Relaxed structures: CdS/CdSe on InP(001)

Each layer is strained to the substrate's lattice, and an alloy is one quasirandom cell.

A superlattice of the two layers (Cd12S6Se6), relaxed in r2SCAN:
24
Lattice="4.1613 0 0 0 4.1613 0 0 0 36.8344" pbc="T T T"
Cd 0 0 0.758
S 2.081 0 2.219
Cd 2.081 2.081 3.678
S 0 2.081 5.134
Cd 0 0 6.591
S 2.081 0 8.048
Cd 2.081 2.081 9.506
S 0 2.081 10.964
Cd 0 0 12.423
S 2.081 0 13.883
Cd 2.081 2.081 15.343
S 0 2.081 16.805
Cd 0 0 18.269
Se 2.081 0 19.879
Cd 2.081 2.081 21.489
Se 0 2.081 23.102
Cd 0 0 24.714
Se 2.081 0 26.325
Cd 2.081 2.081 27.937
Se 0 2.081 29.547
Cd 0 0 31.158
Se 2.081 0 32.767
Cd 2.081 2.081 34.377
Se 0 2.081 35.983
